Relaxed structures from a DFT study of CH3CH2CH2CH3 adsorbed on Co/Si-terminated CoSi(100)

They can include metastable forms and reference structures, such as a clean host or a free molecule. Learned potentials proposed many of the starting structures, and made any amorphous part.

A slab (C4Co48H10Si48), relaxed in rev-vdW-DF2 with the first 48 atoms held:
110
Lattice="12.4992 0 0 -3.1248 9.3744 0 0 0 25" pbc="T T F"
Co 0 2.219 6
Co 6.25 2.219 6
Co 3.125 5.344 6
Co 9.374 5.344 6
Co 0 8.469 6
Co 6.25 8.469 6
Si 0.983 0 6.055
Si 7.232 0 6.055
Si 4.107 3.125 6.055
Si 10.357 3.125 6.055
Si 0.983 6.25 6.055
Si 7.232 6.25 6.055
Si 4.687 0.58 6.874
Si 10.937 0.58 6.874
Co 2.468 1.562 6.929
Co 8.718 1.562 6.929
Si 1.562 3.704 6.874
Si 7.812 3.704 6.874
Co -0.657 4.687 6.929
Co 5.593 4.687 6.929
Si -1.562 6.829 6.874
Si 4.687 6.829 6.874
Co 2.468 7.812 6.929
Co 8.718 7.812 6.929
Co 4.687 2.468 8.21
Co 10.937 2.468 8.21
Co 1.562 5.593 8.21
Co 7.812 5.593 8.21
Co -1.562 8.718 8.21
Co 4.687 8.718 8.21
Si 0.58 1.562 8.264
Si 6.829 1.562 8.264
Si 3.704 4.687 8.264
Si 9.954 4.687 8.264
Si 0.58 7.812 8.264
Si 6.829 7.812 8.264
Co 5.344 0 9.139
Co 11.594 0 9.139
Si 3.125 0.983 9.084
Si 9.374 0.983 9.084
Co 2.219 3.125 9.139
Co 8.469 3.125 9.139
Si 0 4.107 9.084
Si 6.25 4.107 9.084
Co -0.906 6.25 9.139
Co 5.344 6.25 9.139
Si 3.125 7.232 9.084
Si 9.374 7.232 9.084
Co 0.015 2.219 10.43
Co 6.264 2.215 10.426
Co 3.141 5.338 10.423
Co 9.386 5.342 10.428
Co 0.012 8.468 10.428
Co 6.261 8.466 10.426
Si 0.984 -0.001 10.493
Si 4.112 3.122 10.491
Si 10.357 3.123 10.491
Si 0.986 6.25 10.484
Si 7.232 6.247 10.493
Si 4.109 9.372 10.493
Si 4.699 0.568 11.302
Si 10.942 0.57 11.306
Co 2.485 1.54 11.323
Co 8.735 1.537 11.314
Si 1.583 3.694 11.301
Si 7.818 3.694 11.306
Co -0.648 4.673 11.31
Co 5.612 4.66 11.312
Si -1.556 6.822 11.313
Si 4.694 6.817 11.304
Co 2.486 7.783 11.309
Co 8.732 7.788 11.309
Co 4.737 2.485 12.608
Co 10.979 2.49 12.609
Co 1.61 5.609 12.595
Co 7.857 5.616 12.613
Co -1.519 8.737 12.614
Co 4.732 8.737 12.61
Si 0.606 1.536 12.84
Si 6.858 1.541 12.844
Si 3.732 4.663 12.837
Si 9.976 4.67 12.838
Si 0.607 7.782 12.829
Si 6.855 7.795 12.839
Co 2.217 3.061 13.432
Co 8.46 3.073 13.413
Si 0.09 4.055 13.419
Co -0.913 6.185 13.447
Co 5.335 6.195 13.409
Co 2.213 9.315 13.407
Co 8.457 9.325 13.416
Si 3.232 0.929 13.468
Si 9.468 0.947 13.48
Si 6.345 4.071 13.479
Si 3.222 7.192 13.473
Si 9.458 7.202 13.467
H -0.779 6.101 15.45
H 2.38 3.395 15.468
H 1.699 5.776 15.66
H -0.012 3.826 16.056
H -0.01 7.535 16.213
C -0.215 6.465 16.355
C 2.022 3.291 16.527
C 1.054 5.646 16.547
H 1.831 2.224 16.706
C 0.787 4.153 16.752
H 2.872 3.609 17.151
H -0.926 6.348 17.189
H 1.628 6.041 17.403
H 0.38 3.976 17.763

A slab (C4Co48H10Si48), relaxed in rev-vdW-DF2 with the first 48 atoms held:
110
Lattice="12.4992 0 0 -3.1248 9.3744 0 0 0 25" pbc="T T F"
Co 0 2.219 6
Co 6.25 2.219 6
Co 3.125 5.344 6
Co 9.374 5.344 6
Co 0 8.469 6
Co 6.25 8.469 6
Si 0.983 0 6.055
Si 7.232 0 6.055
Si 4.107 3.125 6.055
Si 10.357 3.125 6.055
Si 0.983 6.25 6.055
Si 7.232 6.25 6.055
Si 4.687 0.58 6.874
Si 10.937 0.58 6.874
Co 2.468 1.562 6.929
Co 8.718 1.562 6.929
Si 1.562 3.704 6.874
Si 7.812 3.704 6.874
Co -0.657 4.687 6.929
Co 5.593 4.687 6.929
Si -1.562 6.829 6.874
Si 4.687 6.829 6.874
Co 2.468 7.812 6.929
Co 8.718 7.812 6.929
Co 4.687 2.468 8.21
Co 10.937 2.468 8.21
Co 1.562 5.593 8.21
Co 7.812 5.593 8.21
Co -1.562 8.718 8.21
Co 4.687 8.718 8.21
Si 0.58 1.562 8.264
Si 6.829 1.562 8.264
Si 3.704 4.687 8.264
Si 9.954 4.687 8.264
Si 0.58 7.812 8.264
Si 6.829 7.812 8.264
Co 5.344 0 9.139
Co 11.594 0 9.139
Si 3.125 0.983 9.084
Si 9.374 0.983 9.084
Co 2.219 3.125 9.139
Co 8.469 3.125 9.139
Si 0 4.107 9.084
Si 6.25 4.107 9.084
Co -0.906 6.25 9.139
Co 5.344 6.25 9.139
Si 3.125 7.232 9.084
Si 9.374 7.232 9.084
Co 0.011 2.217 10.426
Co 6.262 2.215 10.426
Co 3.138 5.346 10.427
Co 9.387 5.341 10.427
Co 0.013 8.465 10.427
Co 6.264 8.465 10.425
Si 4.108 3.124 10.49
Si 10.357 3.124 10.494
Si 0.985 6.248 10.493
Si 7.235 6.247 10.493
Si -2.142 9.372 10.491
Si 4.111 9.373 10.489
Si 4.698 0.57 11.309
Si 10.944 0.57 11.305
Co 2.481 1.539 11.305
Co 8.736 1.535 11.311
Si 1.567 3.696 11.305
Si 7.819 3.693 11.303
Co -0.64 4.662 11.315
Co 5.61 4.659 11.311
Si -1.557 6.818 11.306
Si 4.702 6.818 11.3
Co 2.486 7.793 11.323
Co 8.736 7.786 11.314
Co 4.73 2.485 12.608
Co 10.982 2.49 12.612
Co 1.609 5.614 12.611
Co 7.86 5.612 12.611
Co -1.517 8.742 12.61
Co 4.74 8.736 12.605
Si 0.606 1.549 12.837
Si 6.853 1.534 12.833
Si 3.737 4.662 12.843
Si 9.983 4.668 12.845
Si 0.602 7.791 12.82
Si 6.862 7.793 12.843
Co 2.21 3.074 13.412
Co 8.458 3.069 13.408
Co -0.913 6.2 13.415
Co 5.345 6.194 13.405
Co 2.215 9.301 13.44
Co 8.464 9.323 13.41
Si 9.472 0.946 13.477
Si 3.206 0.951 13.454
Si 0.097 4.074 13.482
Si 6.347 4.067 13.472
Si 3.237 7.177 13.46
Si 9.473 7.198 13.481
H 2.312 9.366 15.311
H 0.615 7.416 15.772
H 6.777 1.923 16.198
H 5.049 2.345 16.176
C 5.433 0.22 16.425
H 3.29 0.436 16.473
C 5.797 1.68 16.636
C 0.622 7.72 16.832
H 3.093 8.929 16.823
C 0.942 9.205 16.976
H 1.372 7.099 17.348
H -0.365 7.479 17.253
H 5.839 1.912 17.712
H 4.031 0.12 18.042

A slab (C4Co48H10Si48), relaxed in rev-vdW-DF2 with the first 48 atoms held:
110
Lattice="12.4992 0 0 -3.1248 9.3744 0 0 0 25" pbc="T T F"
Co 0 2.219 6
Co 6.25 2.219 6
Co 3.125 5.344 6
Co 9.374 5.344 6
Co 0 8.469 6
Co 6.25 8.469 6
Si 0.983 0 6.055
Si 7.232 0 6.055
Si 4.107 3.125 6.055
Si 10.357 3.125 6.055
Si 0.983 6.25 6.055
Si 7.232 6.25 6.055
Si 4.687 0.58 6.874
Si 10.937 0.58 6.874
Co 2.468 1.562 6.929
Co 8.718 1.562 6.929
Si 1.562 3.704 6.874
Si 7.812 3.704 6.874
Co -0.657 4.687 6.929
Co 5.593 4.687 6.929
Si -1.562 6.829 6.874
Si 4.687 6.829 6.874
Co 2.468 7.812 6.929
Co 8.718 7.812 6.929
Co 4.687 2.468 8.21
Co 10.937 2.468 8.21
Co 1.562 5.593 8.21
Co 7.812 5.593 8.21
Co -1.562 8.718 8.21
Co 4.687 8.718 8.21
Si 0.58 1.562 8.264
Si 6.829 1.562 8.264
Si 3.704 4.687 8.264
Si 9.954 4.687 8.264
Si 0.58 7.812 8.264
Si 6.829 7.812 8.264
Co 5.344 0 9.139
Co 11.594 0 9.139
Si 3.125 0.983 9.084
Si 9.374 0.983 9.084
Co 2.219 3.125 9.139
Co 8.469 3.125 9.139
Si 0 4.107 9.084
Si 6.25 4.107 9.084
Co -0.906 6.25 9.139
Co 5.344 6.25 9.139
Si 3.125 7.232 9.084
Si 9.374 7.232 9.084
Co 0.013 2.213 10.429
Co 6.264 2.216 10.424
Co 3.137 5.339 10.427
Co 9.385 5.345 10.426
Co 0.015 8.469 10.425
Co 6.263 8.465 10.429
Si 0.986 -0.001 10.489
Si 4.111 3.124 10.49
Si 10.357 3.122 10.488
Si 0.985 6.247 10.491
Si 7.232 6.25 10.495
Si 4.11 9.371 10.492
Si 4.704 0.569 11.298
Si 10.946 0.568 11.315
Co 2.486 1.542 11.319
Co 8.733 1.538 11.309
Si 1.574 3.694 11.309
Si 7.817 3.696 11.305
Co -0.644 4.663 11.301
Co 5.61 4.661 11.313
Si -1.552 6.822 11.3
Si 4.694 6.816 11.306
Co 2.487 7.782 11.313
Co 8.732 7.794 11.322
Co 4.739 2.487 12.606
Co 10.977 2.49 12.606
Co 1.606 5.608 12.61
Co 7.856 5.615 12.614
Co -1.513 8.738 12.605
Co 4.734 8.737 12.611
Si 0.596 1.535 12.815
Si 6.861 1.546 12.841
Si 3.728 4.658 12.842
Si 9.982 4.669 12.838
Si 0.614 7.787 12.845
Si 6.854 7.791 12.843
Si 3.239 0.925 13.449
Co 2.209 3.05 13.437
Co 8.461 3.076 13.411
Si 0.077 4.074 13.446
Co -0.911 6.199 13.406
Co 5.332 6.194 13.413
Co 2.222 9.319 13.402
Co 8.46 9.314 13.449
Si 9.458 0.953 13.467
Si 6.345 4.071 13.479
Si 3.222 7.191 13.478
Si 9.481 7.183 13.462
H 2.398 2.94 15.422
H 11.697 0.24 15.484
H 1.634 0.591 15.803
H -0.053 2.597 15.891
C 1.956 3.169 16.433
C 12.174 0.019 16.477
H 1.77 4.251 16.471
H 9.23 8.312 16.527
C 0.95 0.834 16.638
C 0.697 2.343 16.663
H 2.757 2.918 17.147
H 11.409 0.283 17.225
H 1.478 0.53 17.559
H 0.24 2.625 17.628

A slab (C4Co48H10Si48), relaxed in rev-vdW-DF2 with the first 48 atoms held:
110
Lattice="12.4992 0 0 -3.1248 9.3744 0 0 0 25" pbc="T T F"
Co 0 2.219 6
Co 6.25 2.219 6
Co 3.125 5.344 6
Co 9.374 5.344 6
Co 0 8.469 6
Co 6.25 8.469 6
Si 0.983 0 6.055
Si 7.232 0 6.055
Si 4.107 3.125 6.055
Si 10.357 3.125 6.055
Si 0.983 6.25 6.055
Si 7.232 6.25 6.055
Si 4.687 0.58 6.874
Si 10.937 0.58 6.874
Co 2.468 1.562 6.929
Co 8.718 1.562 6.929
Si 1.562 3.704 6.874
Si 7.812 3.704 6.874
Co -0.657 4.687 6.929
Co 5.593 4.687 6.929
Si -1.562 6.829 6.874
Si 4.687 6.829 6.874
Co 2.468 7.812 6.929
Co 8.718 7.812 6.929
Co 4.687 2.468 8.21
Co 10.937 2.468 8.21
Co 1.562 5.593 8.21
Co 7.812 5.593 8.21
Co -1.562 8.718 8.21
Co 4.687 8.718 8.21
Si 0.58 1.562 8.264
Si 6.829 1.562 8.264
Si 3.704 4.687 8.264
Si 9.954 4.687 8.264
Si 0.58 7.812 8.264
Si 6.829 7.812 8.264
Co 5.344 0 9.139
Co 11.594 0 9.139
Si 3.125 0.983 9.084
Si 9.374 0.983 9.084
Co 2.219 3.125 9.139
Co 8.469 3.125 9.139
Si 0 4.107 9.084
Si 6.25 4.107 9.084
Co -0.906 6.25 9.139
Co 5.344 6.25 9.139
Si 3.125 7.232 9.084
Si 9.374 7.232 9.084
Co 0.012 2.214 10.426
Co 6.26 2.217 10.426
Co 3.137 5.34 10.427
Co 9.388 5.345 10.427
Co 0.015 8.465 10.425
Co 6.262 8.465 10.427
Si 0.986 -0.001 10.489
Si 4.108 3.123 10.494
Si 10.358 3.123 10.49
Si 0.985 6.247 10.493
Si 7.234 6.248 10.492
Si 4.107 9.372 10.491
Si 4.694 0.57 11.305
Si 10.948 0.57 11.309
Co 2.486 1.535 11.311
Co 8.731 1.539 11.305
Si 1.569 3.692 11.304
Si 7.817 3.696 11.305
Co -0.639 4.658 11.311
Co 5.61 4.662 11.315
Si -1.547 6.818 11.3
Si 4.693 6.818 11.306
Co 2.487 7.786 11.314
Co 8.735 7.793 11.322
Co 4.732 2.489 12.612
Co 10.98 2.484 12.607
Co 1.61 5.611 12.611
Co 7.859 5.613 12.609
Co -1.509 8.736 12.605
Co 4.732 8.741 12.61
Si 0.604 1.534 12.835
Si 6.855 1.548 12.837
Si 3.733 4.667 12.844
Si 9.987 4.662 12.843
Si 0.612 7.793 12.843
Si 6.851 7.791 12.819
Co 2.208 3.069 13.408
Co 8.46 3.074 13.412
Co -0.905 6.193 13.405
Co 5.336 6.2 13.414
Co 2.214 9.323 13.41
Co 8.464 9.299 13.44
Si 3.222 0.946 13.477
Si 9.455 0.95 13.454
Si 0.097 4.066 13.473
Si 6.347 4.074 13.482
Si 3.223 7.198 13.481
Si 9.487 7.176 13.458
H 8.556 9.346 15.312
H 7.053 7.228 15.751
H 0.307 2.024 16.232
H 11.046 2.274 16.173
H 9.479 0.191 16.437
C 11.634 0.196 16.427
C 11.847 1.684 16.648
C 7.015 7.533 16.81
H 9.351 8.985 16.836
C 7.181 9.043 16.955
H 6.053 7.192 17.218
H 7.818 6.992 17.336
H 11.843 1.914 17.725
H 7.097 9.328 18.019
